Relaxed surfaces of Ca5SiP2O12 (P212121)

Miller indices refer to the conventional cell with roughly a = 6.8 Å, b = 10.2 Å, c = 15.6 Å. A slab's termination, or an adsorbate's site, needn't be the most stable one. Unless it was free, the lattice is the bulk crystal's, which may come from another functional.

A (112) slab (60 Ca, 144 O, 24 P and 12 Si atoms), relaxed in r2SCAN with the first 107 atoms held:
240
Lattice="12.1176 0 0 -4.634 19.0322 0 0 0 29.8264" pbc="T T F"
O -0.005 9.925 11.931
Ca -2.676 12.822 11.929
Ca 1.697 3.228 12.037
O 6.937 12.887 11.987
O 4.202 3.303 12.081
O 6.542 9.775 12.138
Ca 4.248 18.361 12.092
O 6.421 17.283 12.203
O 7.085 3.755 12.341
Ca 8.348 5.817 12.256
O 1.679 12.538 12.309
O 4.054 13.274 12.337
O -1.437 16.95 12.273
O 5.286 0.767 12.395
O 8.964 10.448 12.479
O 0.599 7.057 12.59
Ca 5.719 15 12.591
O -3.097 15.124 12.572
O 8.351 1.559 12.664
Ca -1.485 8.381 12.73
O 2.715 1.352 12.95
Si 4.246 1.905 12.939
Ca 0.677 17.423 13.04
Ca 5.553 11.604 13.262
Ca 5.644 8.014 13.375
Ca 10.547 2.132 13.452
P 6.894 17.685 13.619
O -3.779 18.227 13.601
Ca 0.585 11.121 13.785
O 2.768 18.076 13.807
Ca 5.42 4.528 13.906
O -1.551 12.424 13.894
O 2.118 4.548 14.03
O 2.111 9.112 14.005
O 7.004 6.258 14.148
O 9.511 6.994 14.147
O 5.917 18.758 14.136
O 4.135 15.763 14.163
O 0.431 2.743 14.321
Ca 2.791 13.827 14.326
Ca 6.812 1.176 14.374
O 4.76 2.323 14.438
O 4.683 9.82 14.392
O 6.95 16.395 14.463
Ca 1.682 6.859 14.571
Ca -2.661 16.351 14.604
O 9.529 3.93 14.698
O 4.189 6.738 14.657
O -0.953 9.611 14.676
Si 3.046 16.812 14.796
Si 3.151 9.98 14.92
O 2.637 11.535 14.857
O 1.628 15.989 14.863
O -0.841 18.04 14.906
Ca 1.844 0.827 14.995
Si 8.093 7.183 14.951
O 7.484 8.699 14.975
Ca 8.967 10.537 14.978
O 5.262 13.328 14.989
P 1.284 3.788 15.072
O 6.966 11.552 15.292
P -1.259 13.021 15.285
O -1.578 14.527 15.402
O 7.132 3.382 15.504
O 0.265 12.875 15.536
O 8.948 1.68 15.58
P 8.656 3.188 15.72
O 0.458 4.825 15.859
O 2.135 3.001 16.104
Ca 10.461 5.7 16.072
P 4.245 6.332 16.144
O -0.138 7.665 16.085
P -0.709 9.097 16.11
P 6.113 12.589 16.056
Ca 5.495 15.569 16.071
O 5.718 0.208 16.177
O 4.718 4.861 16.198
O 3.655 17.301 16.231
O -2.132 12.277 16.306
P -0.27 18.504 16.26
O 8.371 6.631 16.458
Ca 5.7 9.529 16.457
O 3.195 9.594 16.514
O 0.46 0.009 16.608
Ca 0.507 15.067 16.619
Ca 5.439 18.966 16.564
O 2.8 6.482 16.665
O 2.679 13.99 16.73
Ca 4.606 2.524 16.783
O -2.062 9.245 16.836
O 6.939 13.656 16.8
O 3.343 0.461 16.868
O 0.312 9.98 16.864
O -3.09 16.506 16.922
O 5.222 7.154 17.006
O 8.975 3.763 17.117
Ca 1.977 11.707 17.118
O 5.279 11.831 17.099
O -0.025 17.298 17.191
Ca 6.89 5.087 17.257
O 6.456 17.091 17.477
Si -4.13 17.643 17.466
Ca -3.064 14.129 17.567
Ca 1.811 8.31 17.789
Ca 1.902 4.72 17.903
Ca 2.171 17.871 17.979
O 4.597 14.933 18.128
O 2.759 2.146 7.609
Ca 6.039 6.671 7.633
O 8.244 6.7 7.696
O 9.227 4.071 8.105
O 6.647 4.835 8.467
Si 8.217 5.254 8.515
Ca 9.092 1.912 8.716
P 3.319 2.121 8.984
O 4.857 2.457 9.025
Ca -2.578 11.385 9.048
O 11.157 2.355 9.219
Ca 2.215 5.243 9.237
O 2.253 15.551 9.332
O 5.854 8.025 9.409
O 4.244 6.157 9.505
Ca 9.294 7.852 9.49
Ca 4.289 14.292 9.458
O -1.374 9.568 9.581
O 5.741 12.371 9.582
O 3.293 0.785 9.801
O 1.287 10.286 9.753
O 8.388 13.012 9.822
O -4.319 18.999 9.791
O 2.596 3.235 9.858
Ca 10.643 4.374 9.964
O 8.677 5.689 10.027
Ca 6.971 16.996 10.015
O 7.951 10.038 10.122
Ca 5.563 0.645 10.201
O 1.323 7.168 10.178
Ca 5.365 10.257 10.159
O 2.81 12.856 10.158
O 9.909 0.392 10.308
Si 11.411 1.119 10.257
O -0.845 11.961 10.348
O 6.341 14.79 10.252
O 7.503 2.299 10.382
Ca 5.583 4.07 10.362
P 5.03 7.158 10.41
Si -0.179 10.426 10.353
Si 6.892 13.232 10.373
Ca 0.645 13.801 10.517
O -3.041 16.566 10.472
P 2.484 16.291 10.66
O 2.171 17.811 10.651
O -1.138 6.761 10.858
O -1.301 14.75 10.94
O 0.595 4.994 10.988
O 4.01 16.162 10.985
P 0.353 6.526 11.171
O 4.182 8.142 11.217
O 5.874 6.343 11.404
Ca -2.709 18.843 11.365
Ca 2.094 9.091 11.489
P -2.212 15.828 11.526
O 9.44 3.495 11.638
P 7.991 9.633 11.614
O 3.648 10.954 11.644
P 3.035 12.374 11.586
O -0.156 1.732 11.679
P 8.09 2.758 11.74
O 8.456 8.159 11.681
O 1.611 15.637 11.745
P 3.125 14.43 18.151
Ca 8.862 7.834 18.27
O 7.419 9.673 18.317
Ca 1.714 1.241 18.417
O 10.49 5.715 18.441
O 10.561 1.258 18.479
Ca -1.132 10.558 18.589
O 0.365 12.464 18.559
O -0.983 14.762 18.559
O 2.188 15.536 18.589
O 5.737 3.834 18.659
O 3.262 3.061 18.769
O 4.169 18.561 18.759
O 0.922 6.51 18.888
O -3.614 18.118 18.941
O 5.75 0.821 19.026
Ca 10.107 3.452 19.04
O -2.236 12.539 19.047
Ca 5.858 13.081 18.977
O 3.176 13.172 19.07
Ca -1.483 16.919 19.125
O 0.43 3.331 19.199
O 7.408 6.406 19.303
Si -0.631 6.611 19.33
O -1.171 8.162 19.254
Si -0.81 13.334 19.301
Ca 5.454 16.693 19.439
P 9.641 0.594 19.528
Si 4.354 4.058 19.512
O 3.687 5.556 19.515
O 1.267 9.99 19.506
O 7.524 14.689 19.476
P 7.436 10.048 19.828
O 3.398 0.239 19.955
Ca 5.167 7.362 19.969
O 7.108 11.545 20.042
O 0.633 17.623 20.028
P 4.959 0.075 20.133
O 8.784 1.706 20.13
O 2.956 8.309 20.314
Ca 6.666 2.514 20.407
O 8.946 9.905 20.353
Ca 1.578 12.284 20.525
O 6.486 9.135 20.566
O 5.807 18.811 20.552
P 0.516 3.037 20.722
O 8.21 4.487 20.773
P 7.639 5.958 20.777
P 1.886 9.348 20.806
O -2.952 16.176 20.81
O 1.027 1.571 20.893
O -0.627 6.218 20.939
Ca 1.86 6.262 20.931
O -0.542 13.107 20.89
P 7.907 15.288 20.885
O 4.69 3.55 21.006
Ca -4.178 18.275 21.032
Ca 9.073 12.368 21.067
O 11.211 3.205 21.278
O 6.746 16.255 21.252
O 1.544 3.939 21.427
O 8.802 6.777 21.439
Ca -1.607 8.348 21.372
O 5.279 0.789 21.467
Ca 3.277 2.032 21.46
O 6.333 6.112 21.507
O 0.805 8.529 21.555
O 2.435 10.501 21.625
O 8.066 14.138 21.865
Ca 10.071 4.924 21.991

A (113) slab (60 Ca, 144 O, 24 P and 12 Si atoms), relaxed in r2SCAN with the first 94 atoms held:
240
Lattice="12.1176 0 0 -0.8922 22.78 0 0 0 27.519" pbc="T T F"
O 8.502 2.349 11.493
O 4.173 2.783 11.461
O 5.86 4.61 11.535
Ca 9.386 8.137 11.582
O 7.796 13.498 11.61
Ca 5.586 0.772 11.741
Ca 0.861 19.133 11.944
O 10.746 6.263 11.99
O 1.153 3.872 12.067
O 1.135 6.984 12.136
Ca 9.295 11.678 12.185
Ca 9.46 15.14 12.202
O 0.645 15.265 12.208
O 2.305 17.114 12.278
O 10.163 17.455 12.275
P 5.026 3.659 12.405
O 5.853 9.088 12.418
Ca 7.99 18.532 12.381
O 11.139 20.799 12.445
O 0.572 1.492 12.485
Ca 5.424 6.767 12.525
O 7.931 6.632 12.584
Ca 4.327 11.1 12.601
O 10.874 3.175 12.748
P 7.214 21.972 12.712
O 8.567 22.71 12.777
P 0.281 2.941 12.921
O 8.424 9.705 12.937
Si 11.835 7.009 12.962
O 2.191 12.356 12.967
O 4.394 19.882 12.963
Ca 4.419 17.425 13.123
Ca 0.805 22.365 13.102
O 2.788 9.444 13.175
O 3.31 22.43 13.16
O 5.877 2.682 13.26
O 11.226 8.491 13.286
O 4.2 4.518 13.382
O 7.458 20.605 13.384
O 7.085 0.041 13.505
Si 6.893 9.756 13.487
O 1.822 20.346 13.623
O 8.46 4.486 13.722
Ca 0.592 10.292 13.655
O 6.379 11.293 13.734
Ca 6.533 13.645 13.669
P 10.636 17.567 13.743
Si 3.354 20.889 13.723
Ca 8.348 2.079 13.831
Ca 2.086 5.334 13.766
O -0.037 18.101 13.833
O 7.877 15.575 13.894
P 7.986 5.939 13.961
O 6.51 17.912 14.005
O 3.604 7.257 14.169
O 10.707 11.224 14.164
O 9.004 13.025 14.22
O -0.005 6.17 14.328
O 10.692 16.135 14.314
Ca 9.655 21.01 14.271
O 0.599 3.228 14.405
P 2.483 12.665 14.449
Ca 1.081 16.064 14.444
O 6.542 5.982 14.502
P 3.033 8.655 14.478
O 9.658 18.516 14.463
O 5.37 15.657 14.625
O 4.007 12.471 14.666
Si 6.787 16.478 14.723
Ca 10.632 4.497 14.805
Ca 9.442 9.009 14.903
O 2.164 14.118 14.863
O 8.964 6.573 14.969
O 6.937 9.062 14.973
Ca 5.92 19.89 14.984
P 9.855 12.088 15.118
O 2.901 17.659 15.074
Ca 5.42 0.487 15.192
O 1.679 8.655 15.218
O -0.461 21.436 15.244
O 2.118 0.483 15.317
O 1.61 11.732 15.302
O 3.868 21.001 15.275
Ca 5.644 4.01 15.365
O 4.054 9.371 15.392
Ca 0.952 19.425 15.523
Ca 9.237 15.005 15.726
O 7.004 2.135 15.773
O 8.637 22.525 15.849
O 9.511 2.856 15.918
Ca 5.553 7.55 15.967
Ca 5.719 11.013 15.984
O 9.021 11.138 15.99
O 10.681 12.986 16.06
O 11.364 3.475 7.472
O 8.232 6.613 7.604
O 9.554 8.807 7.83
Ca 1.876 8.556 7.878
Ca 9.5 4.794 8.033
O 2.478 10.574 8.034
Ca 1.162 12.367 8.006
O 4.058 7.86 8.182
P 8.893 7.626 8.541
O 1.886 21.655 8.504
O 5.114 11.033 8.56
P 11.957 3.284 8.85
Ca 9.184 10.852 8.79
O -0.417 10.968 8.824
O 9.489 13.161 8.763
O 4.213 5.378 8.853
Ca -0.156 22.37 8.923
Ca 8.027 14.995 8.988
O 1.158 4.022 9.12
Si 3.624 11.157 9.096
O 0.027 13.838 9.108
O 6.013 16.334 9.133
P 3.748 6.767 9.214
O 8.98 1.078 9.315
O 0.135 1.789 9.257
O 8.065 3.725 9.317
Ca 5.777 3.947 9.394
O 9.951 6.74 9.352
O 2.186 6.846 9.373
O 2.965 12.663 9.401
O 6.525 13.492 9.415
O 7.926 8.239 9.615
Ca 8.068 21.715 9.63
O 0.317 8.742 9.735
Si 10.638 13.878 9.677
O 10.069 15.443 9.839
O 6.409 1.831 9.876
Si 7.973 2.188 9.947
O 10.913 3.859 9.877
Ca 5.773 9.317 9.863
P 2.409 21.724 9.933
Ca 4.405 14.378 9.971
Ca 10.689 17.596 10.04
O 3.87 22.19 10.034
P -0.305 10.115 10.099
O -0.601 19.769 10.057
Ca 0.183 5.996 10.23
O 10.202 22.067 10.222
O 3.634 10.286 10.503
O 7.412 11.325 10.48
O 2.419 15.287 10.493
O 0.646 17.153 10.498
Ca 2.118 2.432 10.582
O 4.323 7.255 10.585
O 10.354 10.026 10.641
P 6.248 16.801 10.573
P 6.788 12.714 10.704
O 2.391 20.355 10.652
O 1.429 22.74 10.663
Ca 4.693 20.177 10.827
O 7.766 16.621 10.883
O 5.939 18.305 10.854
O 9.003 19.891 10.854
Si 10.471 20.611 10.961
Ca 10.584 1.402 11.067
Ca 2.291 8.61 11.104
Ca 1.065 13.218 11.12
O 0.585 10.733 11.204
O 10.685 13.292 11.22
P 1.512 16.187 11.322
O 6.585 21.757 11.31
Ca 9.217 4.608 11.425
O 5.444 12.757 11.482
O 5.363 15.97 11.521
O 2.19 4.776 16.076
O 6.422 13.249 16.062
O 7.449 16.721 16.202
P 0.349 22.347 16.201
Ca 1.684 2.532 16.279
Ca 4.226 14.24 16.286
O 4.183 2.346 16.355
Ca 0.479 7.045 16.36
O 8.052 20.162 16.411
P 3.516 17.849 16.483
O 4.928 18.493 16.535
O 6.23 21.86 16.525
O 10.979 8.712 16.573
O 4.709 5.535 16.684
O 0.577 15.727 16.723
O -0.515 18.237 16.749
Ca 9.347 18.257 16.696
Si 8.09 2.948 16.75
Ca 0.726 13.341 16.826
P 7.765 21.644 16.769
O 0.372 0.493 17.046
O 11.175 5.324 16.993
O 1.215 21.375 17.022
O 7.453 4.417 17.053
Si 3.144 5.551 17.118
Ca 2.321 9.969 17.098
O 3.745 16.484 17.208
O 2.609 7.075 17.274
O 2.568 18.731 17.303
Ca 10.427 1.327 17.432
O 10.093 16.28 17.373
Ca 3.294 20.924 17.391
O 4.021 11.666 17.515
P 6.911 13.447 17.523
Si -0.48 16.776 17.515
O 8.361 13.903 17.579
O 4.772 0.326 17.697
Ca 5.986 16.676 17.749
P 4.265 1.815 17.805
Ca 8.944 6.199 17.819
O 5.171 8.956 17.917
O 2.723 13.952 18.035
O 8.404 2.127 18.111
O -0.109 3.182 18.096
P 11.124 8.848 18.134
Ca 9.35 11.823 18.08
O 5.939 14.486 18.123
O 1.504 11.72 18.23
O 6.902 12.054 18.22
O 8.026 22.043 18.227
Ca 6.98 0.627 18.395
O 2.853 1.872 18.397
P 11.407 4.627 18.363
O 6.762 7.061 18.393
O 0.544 8.549 18.377
O 3.161 4.896 18.644
Ca 5.619 4.99 18.647
O 10.737 10.251 18.586
Si 2.944 12.402 18.577
Ca 1.983 15.956 18.609
O 5.318 2.538 18.656
O 10.257 7.766 18.76
O 0.102 16.82 19.014
O 10.09 4.596 19.088
P 5.715 8.034 19.068
O 0.435 5.335 19.161
Ca 1.735 3.48 19.429
Ca 2.11 7.046 19.357
Ca 5.29 10.94 19.411
O 4.587 7.102 19.589
O 3.586 12.18 20.019
O 6.26 8.961 20.135

A (013) slab (60 Ca, 144 O, 24 P and 12 Si atoms), relaxed in r2SCAN:
240
Lattice="6.7336 0 0 0 33.9164 0 0 0 29.3753" pbc="T T F"
Ca 5.293 12.146 8.006
Ca 0.954 29.764 8.098
Ca 4.043 7.341 8.154
Ca 2.529 24.183 8.282
O 1.952 33.649 8.387
O 3.873 3.758 8.488
O 4.83 16.63 8.54
O 5.255 9.398 8.625
O 2.88 20.756 8.588
O 2.6 31.18 8.58
O 4.768 14.103 8.671
Ca 2.904 1.675 8.837
Ca 3.801 18.511 8.843
O 1.367 26.118 8.845
O 2.463 6.032 8.876
O 4.24 22.876 8.936
O 0.925 23.01 9.038
O 2.638 28.303 8.967
O 0.256 31.798 8.973
O 5.673 6.21 9.124
P 1.703 32.341 9.095
O 3.677 11.424 9.201
O 3.75 25.961 9.151
O 6.29 28.594 9.194
O 2.844 8.823 9.348
O 0.261 11.75 9.32
P 5.346 15.415 9.303
O 5.2 20.467 9.294
O 5.226 1.38 9.421
O 1.469 3.461 9.428
Ca 5.94 3.679 9.388
Si 2.747 4.511 9.384
Ca 0.699 9.484 9.366
O 0.117 15.327 9.428
P 3.987 21.431 9.411
Ca 5.922 26.427 9.402
O 1.515 18.423 9.472
Ca 0.736 20.699 9.472
P 2.535 26.885 9.533
Si 4.047 9.914 9.666
P 6.059 6.507 10.577
Si 0.58 23.416 10.578
O 1.983 32.421 10.636
O 0.374 7.641 10.655
O 6.221 24.615 10.698
Ca 2.849 30.057 10.682
P 0.597 12.066 10.805
Ca 3.952 13.154 10.797
O 4.769 15.392 10.778
Si 6.121 28.98 10.782
P 4.915 1.34 10.918
O 1.739 13.053 10.932
O 3.617 21.558 10.918
O 3.192 4.699 10.966
P 1.86 18.368 10.964
O 4.978 30.088 10.987
O 3.372 1.393 11.078
Ca 2.592 6.995 11.082
O 3.408 18.411 11.07
O 2.434 26.933 11.068
O 6.587 5.202 11.185
O 4.375 9.892 11.248
O 0.082 22.042 11.283
Ca 4.154 23.912 11.257
O 4.874 6.986 11.439
O 0.92 10.665 11.421
O 1.907 23.938 11.389
O 0.713 29.696 11.402
Ca 6.382 31.914 11.415
O 6.138 12.72 11.524
O 5.815 27.517 11.49
O 5.598 2.585 11.57
O 1.195 19.603 11.641
O 5.403 0.096 11.687
Ca 0.526 15.022 11.653
O 1.389 17.139 11.752
Ca 1.411 3.672 12.094
Ca 5.316 20.58 12.302
Ca 0.615 25.842 12.347
Ca 6.1 8.934 12.417
Ca 2.832 33.44 12.449
Ca 3.89 16.563 12.527
Ca 4.769 4.766 12.769
Ca 1.961 21.721 12.755
O 1.886 8.41 13.049
O 3.786 12.639 13.05
Ca 3.985 27.476 13.005
Ca 2.82 10.549 13.06
O 3.01 29.655 13.055
O 2.077 5.932 13.236
O 4.786 25.331 13.189
O 2.322 14.879 13.31
O 4.427 31.759 13.318
O 1.524 1.433 13.433
O 4.642 22.865 13.357
O 1.068 32.13 13.392
O 5.292 18.426 13.48
O 5.685 15.236 13.6
Ca 5.973 1.501 13.749
O 3.161 3.283 13.699
Ca 0.812 18.419 13.769
O 3.537 20.332 13.778
Ca 0.816 29.666 13.758
O 6.573 3.767 13.899
P 1.441 7.187 13.882
O 6.639 7.172 13.913
Ca 5.894 12.619 13.906
Si 2.668 13.416 13.948
O 1.519 27.236 13.89
P 4.088 30.374 13.89
O 5.293 10.238 14.03
O 0.218 20.763 14.036
O 0.101 24.117 13.955
P 5.299 24.118 13.999
O 5.26 29.368 13.996
O 1.418 12.361 14.1
O 3.785 0.863 14.199
P 2.69 1.942 14.306
O 2.924 17.75 14.29
Si 4.045 18.914 14.43
Si 0.679 32.456 14.946
P 6.056 15.512 15.069
O 6.291 33.62 15.086
O 0.418 16.591 15.176
O 4.785 5.093 15.276
O 1.926 7.216 15.345
O 3.585 30.607 15.339
Si 6.035 4.038 15.427
O 1.894 22.002 15.379
P 1.932 27.252 15.377
O 3.468 27.253 15.42
Ca 2.528 4.835 15.469
O 3.272 10.282 15.462
P 4.808 10.267 15.493
O 3.206 13.687 15.476
P 0.721 20.996 15.485
O 4.885 24.134 15.486
Ca 2.606 15.953 15.626
Ca 4.183 21.704 15.618
O 0.17 31.038 15.597
Ca 4.178 32.951 15.606
O 6.528 14.171 15.677
O 2.318 2.218 15.775
O 4.891 16.021 15.942
O 1.925 32.944 15.895
O 4.435 19.24 15.984
O 1.275 28.505 16.019
O 5.689 2.575 16.065
O 5.444 11.522 16.139
O 1.06 19.611 16.057
O 1.419 26.04 16.186
O 0.419 4.815 16.326
Ca 6.187 6.905 16.315
O 5.253 9.044 16.327
O 6.377 21.715 16.32
Ca 0.619 23.895 16.37
Ca 1.402 12.688 16.606
Ca 5.328 29.65 16.62
Ca 0.524 0.891 16.848
Ca 6.199 17.93 16.926
Ca 2.733 8.52 16.958
Ca 3.982 25.528 17.028
Ca 1.949 30.79 17.074
Ca 4.778 13.782 17.281
O 4.755 0.315 17.623
Ca 3.893 2.432 17.722
O 2.037 17.358 17.688
O 4.561 31.767 17.734
O 2.231 14.869 17.805
O 2.771 4.734 17.852
O 1.507 10.468 17.936
O 2.448 23.853 17.885
O 4.287 6.789 17.954
Ca 3.015 19.456 17.96
O 4.08 21.674 17.974
O 5.274 27.432 17.986
O 1.008 7.562 18.128
Ca 0.787 27.458 18.119
O 3.449 29.329 18.092
O 3.22 12.252 18.191
Ca 5.958 10.459 18.294
O 0.005 16.061 18.297
O 5.801 24.437 18.307
O 0.041 32.959 18.305
O 5.106 4.401 18.443
O 6.559 12.755 18.41
O 1.611 21.282 18.388
P 5.227 33.002 18.411
P 1.548 16.114 18.457
O 0.251 29.812 18.457
O 1.402 2.062 18.597
Ca 0.585 4.3 18.579
P 3.964 5.388 18.57
Si 2.754 22.391 18.594
O 3.741 9.813 18.721
O 5.35 18.949 18.739
Ca 6.216 21.313 18.694
O 2.855 26.756 18.677
P 2.692 10.947 18.799
Si 3.946 27.955 18.797
Si 0.68 7.54 19.71
P 5.902 24.485 19.842
O 3.484 2.127 19.947
O 4.836 13.993 19.948
Ca 4.102 30.671 19.903
O 4.882 32.948 19.903
Ca 4.066 7.97 20.01
O 6.21 8.631 20.027
Si 6.114 12.943 19.991
Ca 2.573 13.775 19.987
O 1.859 16.074 19.954
Ca 2.555 24.943 19.973
P 0.621 29.94 19.964
P 1.979 2.039 20.072
O 3.628 5.704 20.055
O 1.833 30.903 20.081
O 0.31 6.03 20.175
O 2.924 22.776 20.181
O 0.383 25.409 20.225
O 2.306 11.244 20.252
P 5.07 19.029 20.28
O 4.292 28.36 20.337
O 3.623 19.573 20.402
O 6.005 23.067 20.409
O 0.873 28.494 20.439
O 5.83 11.422 20.5
Ca 6.271 15.779 20.538
O 4.734 25.252 20.531
Ca 0.434 32.859 20.533
O 1.401 3.351 20.705
O 1.464 0.824 20.836
O 1.888 8.056 20.75
O 5.966 20.191 20.796
O 6.247 30.614 20.787
O 0.506 13.696 20.888
O 5.319 17.721 20.988
Ca 5.896 27.187 21.094
Ca 0.676 10.113 21.222
Ca 4.321 21.606 21.278
Ca 1.927 5.308 21.369
